Relaxed structures: F-43m AlP(110) on P213 ZrOS(100)

3 cells of AlP(110) on 2 of ZrOS(100), with [001] along [010]; the film is strained by +4.5% and −1.5% in the plane and −1.2% along its normal. The learned potential PET-MAD placed the film on the substrate, for up to three pairs of terminations. DFT then relaxed up to 6 Å on each side of the interface, with the rest of the substrate held and the rest of the film rigid, and the same atoms of each slab alone.

The interface (30 Al, 28 O, 30 P, 28 S and 28 Zr atoms), relaxed in r2SCAN+rVV10:
144
Lattice="5.708 0 0 0 11.416 0 0 0 50.4" pbc="T T F"
O 0.837 0.576 6.529
O 0.837 6.284 6.529
S 3.427 5.129 6.627
S 3.427 10.837 6.627
Zr 4.854 1.415 6.697
Zr 4.854 7.123 6.697
S 0.43 3.29 7.634
S 0.43 8.998 7.634
O 3.295 2.33 7.678
O 3.295 8.038 7.678
Zr 1.885 0.961 8.168
Zr 1.885 6.669 8.168
Zr 3.895 3.849 8.942
Zr 3.895 9.557 8.942
S 5.213 0.503 9.392
S 5.213 6.211 9.392
O 2.337 5.128 9.467
O 2.337 10.837 9.467
S 2.393 2.365 10.488
O 5.17 3.416 10.537
S 2.393 8.073 10.488
O 5.17 9.124 10.537
Zr 1.05 4.66 11.005
Zr 1.05 10.368 11.005
Zr 4.686 1.832 11.794
Zr 4.686 7.54 11.794
O 0.54 0.54 12.276
S 3.327 5.235 12.343
O 0.54 6.248 12.276
S 3.327 10.943 12.343
S 0.473 3.327 13.289
S 0.473 9.035 13.289
O 3.394 2.314 13.356
O 3.394 8.022 13.356
Zr 1.832 1.022 13.838
Zr 1.832 6.73 13.838
Zr 3.876 3.876 14.648
Zr 3.876 9.584 14.648
O 2.314 5.168 15.13
O 2.314 10.876 15.13
S 5.235 0.473 15.197
S 5.235 6.181 15.197
S 2.381 2.381 16.143
S 2.381 8.089 16.143
O 5.168 3.394 16.21
O 5.168 9.102 16.21
Zr 1.022 4.686 16.692
Zr 1.022 10.394 16.692
Zr 4.686 1.832 17.502
Zr 4.686 7.54 17.502
O 0.54 0.54 17.984
O 0.54 6.248 17.984
S 3.327 5.235 18.051
S 3.327 10.943 18.051
S 0.473 3.327 18.997
S 0.473 9.035 18.997
O 3.394 2.314 19.064
O 3.394 8.022 19.064
Zr 1.832 1.022 19.546
Zr 1.832 6.73 19.546
Zr 3.874 3.877 20.335
Zr 3.921 9.558 20.414
O 2.299 5.157 20.776
O 2.318 10.835 20.8
S 5.248 0.441 20.901
S 5.189 6.212 20.882
S 2.399 2.35 21.859
O 5.168 3.366 21.862
S 2.371 8.084 21.934
O 5.193 9.08 22.054
Zr 0.994 4.679 22.292
Zr 1.075 10.42 22.408
Zr 4.749 1.837 23.202
Zr 4.533 7.54 23.333
S 3.254 5.183 23.648
O 0.413 6.267 23.6
O 0.507 0.487 23.697
S 3.348 10.892 23.758
S 0.697 3.387 24.524
O 3.672 2.401 24.944
S 0.641 8.852 24.92
Zr 2.007 1.195 25.011
Zr 1.71 6.414 25.099
O 3.509 7.505 25.244
Al 4.625 3.189 26.334
P 5.667 5.389 26.814
Al 3.963 11.25 26.771
P 0.152 1.286 26.929
Al 4.313 7.311 26.853
P 5.514 9.305 26.88
P 2.976 3.347 28.417
P 2.76 7.154 28.606
Al 1.433 5.163 28.652
Al 1.435 9.129 28.684
Al 1.546 1.457 28.758
P 2.898 10.932 28.849
Al 4.264 3.356 30.476
Al 4.279 7.136 30.529
P 0.033 1.49 30.599
P 0.018 5.237 30.562
P 0.007 9.03 30.566
Al 4.372 10.97 30.64
Al 1.457 1.456 32.471
P 2.884 3.358 32.471
Al 1.457 5.261 32.471
P 2.884 7.164 32.471
Al 1.457 9.066 32.471
P 2.884 10.969 32.471
P 0.03 1.456 34.379
Al 4.311 3.358 34.379
P 0.03 5.261 34.379
Al 4.311 7.164 34.379
P 0.03 9.066 34.379
Al 4.311 10.969 34.379
Al 1.457 1.456 36.287
P 2.884 3.358 36.287
Al 1.457 5.261 36.287
P 2.884 7.164 36.287
Al 1.457 9.066 36.287
P 2.884 10.969 36.287
P 0.03 1.456 38.196
Al 4.311 3.358 38.196
P 0.03 5.261 38.196
Al 4.311 7.164 38.196
P 0.03 9.066 38.196
Al 4.311 10.969 38.196
Al 1.472 1.457 40.08
P 2.912 3.36 40.115
Al 1.472 5.263 40.08
P 2.912 7.165 40.115
Al 1.472 9.068 40.08
P 2.912 10.971 40.115
P 0.032 1.454 41.999
P 0.032 5.26 41.999
P 0.032 9.065 41.999
Al 4.314 3.356 42.081
Al 4.314 7.162 42.081
Al 4.314 10.967 42.081
Al 1.87 1.455 43.444
Al 1.87 5.26 43.444
Al 1.87 9.066 43.444
P 3.01 3.356 44.053
P 3.01 7.162 44.053
P 3.01 10.967 44.053

The strained slab of F-43m AlP(110) alone (30 Al and 30 P atoms), relaxed in r2SCAN+rVV10:
60
Lattice="5.708 0 0 0 11.416 0 0 0 30.72" pbc="T T F"
P 0.327 1.528 6.627
P 0.327 5.332 6.627
P 0.326 9.138 6.628
Al 4.887 3.43 7.238
Al 4.888 7.235 7.239
Al 4.888 11.042 7.239
Al 1.627 1.526 8.601
Al 1.627 5.332 8.601
Al 1.626 9.136 8.601
P 3.053 3.429 8.686
P 3.053 7.234 8.687
P 3.053 11.039 8.687
P 0.234 1.524 10.573
Al 4.499 3.426 10.608
P 0.234 5.329 10.573
Al 4.5 7.231 10.608
P 0.233 9.134 10.574
Al 4.5 11.037 10.608
Al 1.636 1.521 12.498
P 3.063 3.424 12.498
Al 1.636 5.326 12.498
P 3.063 7.229 12.498
Al 1.636 9.132 12.498
P 3.063 11.034 12.498
P 0.209 1.521 14.406
Al 4.49 3.424 14.406
P 0.209 5.326 14.406
Al 4.49 7.229 14.406
P 0.209 9.132 14.406
Al 4.49 11.034 14.406
Al 1.636 1.521 16.314
P 3.063 3.424 16.314
Al 1.636 5.326 16.314
P 3.063 7.229 16.314
Al 1.636 9.132 16.314
P 3.063 11.034 16.314
P 0.209 1.521 18.222
Al 4.49 3.424 18.222
P 0.209 5.326 18.222
Al 4.49 7.229 18.222
P 0.209 9.132 18.222
Al 4.49 11.034 18.222
Al 1.651 1.523 20.106
P 3.091 3.425 20.142
Al 1.651 5.328 20.106
P 3.091 7.231 20.142
Al 1.651 9.133 20.106
P 3.091 11.036 20.142
P 0.211 1.52 22.026
P 0.211 5.325 22.026
P 0.211 9.13 22.026
Al 4.493 3.421 22.108
Al 4.493 7.227 22.108
Al 4.493 11.032 22.108
Al 2.049 1.52 23.471
Al 2.049 5.325 23.471
Al 2.049 9.131 23.471
P 3.189 3.421 24.08
P 3.189 7.227 24.08
P 3.189 11.032 24.08

The interface (30 Al, 28 O, 30 P, 28 S and 28 Zr atoms), relaxed in r2SCAN+rVV10:
144
Lattice="5.708 0 0 0 11.416 0 0 0 53.76" pbc="T T F"
S 5.55 0.614 7.42
S 5.55 6.322 7.42
O 5.296 3.346 8.438
O 5.296 9.054 8.438
Zr 0.767 4.808 8.971
Zr 0.767 10.515 8.971
Zr 4.797 1.88 9.598
Zr 4.797 7.588 9.598
S 3.228 5.301 9.951
S 3.228 11.009 9.951
O 0.475 0.588 10.327
O 0.475 6.296 10.327
O 3.336 2.386 11.07
O 3.336 8.094 11.07
S 0.463 3.357 11.231
S 0.463 9.065 11.231
Zr 1.879 1.055 11.723
Zr 1.879 6.763 11.723
Zr 3.884 3.859 12.464
Zr 3.884 9.567 12.464
O 2.33 5.158 12.947
O 2.33 10.866 12.947
S 5.209 0.477 13.064
S 5.209 6.185 13.064
S 2.381 2.381 13.98
O 5.168 3.394 14.048
S 2.381 8.089 13.98
O 5.168 9.102 14.048
Zr 1.022 4.686 14.53
Zr 1.022 10.394 14.53
Zr 4.686 1.832 15.339
Zr 4.686 7.54 15.339
O 0.54 0.54 15.821
O 0.54 6.248 15.821
S 3.327 5.235 15.889
S 3.327 10.943 15.889
S 0.473 3.327 16.834
S 0.473 9.035 16.834
O 3.394 2.314 16.902
O 3.394 8.022 16.902
Zr 1.832 1.022 17.384
Zr 1.832 6.73 17.384
Zr 3.876 3.876 18.193
Zr 3.876 9.584 18.193
S 5.235 0.473 18.743
O 2.314 5.168 18.675
S 5.235 6.181 18.743
O 2.314 10.876 18.675
S 2.381 2.381 19.688
S 2.381 8.089 19.688
O 5.168 3.394 19.756
O 5.168 9.102 19.756
Zr 1.022 4.686 20.238
Zr 1.022 10.394 20.238
Zr 4.686 1.832 21.047
Zr 4.686 7.54 21.047
O 0.54 0.54 21.529
O 0.54 6.248 21.529
S 3.327 5.235 21.597
S 3.327 10.943 21.597
S 0.475 9.053 22.548
O 3.376 2.281 22.602
S 0.475 3.321 22.561
O 3.372 8.045 22.575
Zr 1.826 1 23.134
Zr 1.831 6.756 23.078
Zr 3.801 3.867 23.854
Zr 3.85 9.58 23.891
S 5.158 6.214 24.304
O 2.344 5.231 24.411
S 5.242 0.482 24.529
O 2.356 10.898 24.483
O 5.065 3.408 25.392
S 2.388 8.077 25.41
O 5.115 9.128 25.425
S 2.392 2.388 25.457
Zr 0.887 4.691 25.77
Zr 0.975 10.307 25.951
Zr 4.745 7.44 26.709
Zr 4.957 1.872 26.799
O 0.456 6.168 26.993
O 0.721 0.446 27.381
S 0.438 3.561 28.005
S 0.453 8.941 28.02
Al 1.77 0.404 28.933
P 3.4 6.216 28.87
P 3.338 10.051 28.883
P 3.401 2.183 28.979
Al 2.189 4.192 29.295
Al 2.08 8.131 29.329
Al 4.743 10.012 30.829
P 0.5 0.453 30.925
Al 4.806 2.327 30.93
Al 4.826 6.176 30.874
P 0.548 4.267 31.034
P 0.483 8.085 31.073
Al 1.937 0.448 32.838
P 3.37 2.363 32.846
P 3.391 6.168 32.819
P 3.38 9.977 32.826
Al 1.961 4.276 32.917
Al 1.953 8.074 32.907
P 0.508 0.462 34.77
Al 4.789 2.365 34.77
P 0.508 4.267 34.77
Al 4.789 6.17 34.77
P 0.508 8.072 34.77
Al 4.789 9.975 34.77
Al 1.935 0.462 36.678
P 3.362 2.365 36.678
Al 1.935 4.267 36.678
P 3.362 6.17 36.678
Al 1.935 8.072 36.678
P 3.362 9.975 36.678
P 0.508 0.462 38.586
Al 4.789 2.365 38.586
P 0.508 4.267 38.586
Al 4.789 6.17 38.586
P 0.508 8.072 38.586
Al 4.789 9.975 38.586
Al 1.935 0.462 40.495
P 3.362 2.365 40.495
Al 1.935 4.267 40.495
P 3.362 6.17 40.495
Al 1.935 8.072 40.495
P 3.362 9.975 40.495
P 0.536 0.464 42.414
Al 4.804 2.366 42.379
P 0.536 4.269 42.414
Al 4.804 6.171 42.379
P 0.536 8.074 42.414
Al 4.804 9.977 42.379
P 3.364 2.363 44.298
P 3.364 6.168 44.298
P 3.364 9.974 44.298
Al 1.938 0.46 44.38
Al 1.938 4.265 44.38
Al 1.938 8.07 44.38
Al 5.202 2.364 45.743
Al 5.202 6.169 45.743
Al 5.202 9.974 45.743
P 0.634 0.46 46.353
P 0.634 4.265 46.353
P 0.634 8.07 46.353

The interface (30 Al, 28 O, 30 P, 28 S and 28 Zr atoms), relaxed in r2SCAN+rVV10:
144
Lattice="5.708 0 0 0 11.416 0 0 0 51.2" pbc="T T F"
S 2.578 2.355 6.545
S 2.578 8.063 6.545
O 5.412 3.293 6.702
O 5.412 9.001 6.702
Zr 1.189 4.28 7.387
Zr 1.189 9.988 7.387
Zr 4.662 1.896 7.936
Zr 4.662 7.604 7.936
O 0.548 0.471 8.207
O 0.548 6.179 8.207
S 3.433 5.222 8.458
S 3.433 10.93 8.458
S 0.511 3.268 9.546
S 0.511 8.976 9.546
O 3.439 2.306 9.556
O 3.439 8.014 9.556
Zr 1.829 0.99 9.841
Zr 1.829 6.698 9.841
Zr 3.849 3.899 10.818
Zr 3.849 9.607 10.818
O 2.299 5.192 11.222
O 2.299 10.9 11.222
S 5.26 0.463 11.296
S 5.26 6.171 11.296
S 2.381 2.381 12.264
O 5.168 3.394 12.332
S 2.381 8.089 12.264
O 5.168 9.102 12.332
Zr 1.022 4.686 12.814
Zr 1.022 10.394 12.814
Zr 4.686 1.832 13.623
Zr 4.686 7.54 13.623
O 0.54 0.54 14.105
O 0.54 6.248 14.105
S 3.327 5.235 14.172
S 3.327 10.943 14.172
S 0.473 3.327 15.118
S 0.473 9.035 15.118
O 3.394 2.314 15.185
O 3.394 8.022 15.185
Zr 1.832 1.022 15.668
Zr 1.832 6.73 15.668
Zr 3.876 3.876 16.477
Zr 3.876 9.584 16.477
S 5.235 0.473 17.026
O 2.314 5.168 16.959
S 5.235 6.181 17.026
O 2.314 10.876 16.959
S 2.381 2.381 17.972
O 5.168 3.394 18.04
S 2.381 8.089 17.972
O 5.168 9.102 18.04
Zr 1.022 4.686 18.522
Zr 1.022 10.394 18.522
Zr 4.686 1.832 19.331
Zr 4.686 7.54 19.331
O 0.54 0.54 19.813
O 0.54 6.248 19.813
S 3.327 5.235 19.881
S 3.327 10.943 19.881
S 0.492 9.024 20.825
S 0.449 3.331 20.864
O 3.382 7.997 20.861
O 3.404 2.352 20.972
Zr 1.841 1.093 21.336
Zr 1.833 6.641 21.389
Zr 3.897 9.564 22.109
Zr 3.878 3.842 22.395
O 2.413 10.948 22.549
S 5.254 0.508 22.631
S 5.154 6.118 22.695
O 2.254 5.104 22.752
S 2.336 8.095 23.567
O 5.131 9.106 23.712
S 2.387 2.353 23.947
Zr 1.093 10.31 23.942
O 5.168 3.355 24.061
Zr 0.893 4.907 24.392
Zr 4.679 1.491 24.995
Zr 4.449 7.772 25.127
O 0.367 6.662 25.31
O 0.365 0.027 25.37
S 3.103 10.65 25.648
S 3.003 5.75 25.81
Al 1.285 6.734 27.122
Al 1.2 10.875 27.086
P 5.69 4.799 27.33
P 5.703 8.777 27.252
P 5.49 1.311 27.556
Al 1.124 3.063 28.09
P 2.763 6.897 29.122
P 2.67 10.657 29.135
Al 4.226 5.038 29.19
Al 4.191 8.801 29.15
Al 4.116 1.064 29.428
P 2.909 3.071 29.461
P 5.633 5.011 31.137
Al 1.398 6.898 31.096
P 5.605 8.765 31.108
Al 1.37 10.627 31.131
P 5.667 1.128 31.208
Al 1.306 3.094 31.243
Al 4.212 1.163 33.064
P 2.785 3.065 33.064
Al 4.212 4.968 33.064
P 2.785 6.871 33.064
Al 4.212 8.773 33.064
P 2.785 10.676 33.064
P 5.639 1.163 34.972
Al 1.358 3.065 34.972
P 5.639 4.968 34.972
Al 1.358 6.871 34.972
P 5.639 8.773 34.972
Al 1.358 10.676 34.972
Al 4.212 1.163 36.88
P 2.785 3.065 36.88
Al 4.212 4.968 36.88
P 2.785 6.871 36.88
Al 4.212 8.773 36.88
P 2.785 10.676 36.88
P 5.639 1.163 38.789
Al 1.358 3.065 38.789
P 5.639 4.968 38.789
Al 1.358 6.871 38.789
P 5.639 8.773 38.789
Al 1.358 10.676 38.789
Al 4.198 1.164 40.673
P 2.757 3.067 40.708
Al 4.198 4.97 40.673
P 2.757 6.872 40.708
Al 4.198 8.775 40.673
P 2.757 10.678 40.708
P 5.637 1.161 42.592
P 5.637 4.966 42.592
P 5.637 8.772 42.592
Al 1.356 3.063 42.674
Al 1.356 6.869 42.674
Al 1.356 10.674 42.674
Al 3.8 1.162 44.038
Al 3.8 4.967 44.038
Al 3.8 8.773 44.038
P 2.66 3.063 44.647
P 2.66 6.869 44.647
P 2.66 10.674 44.647
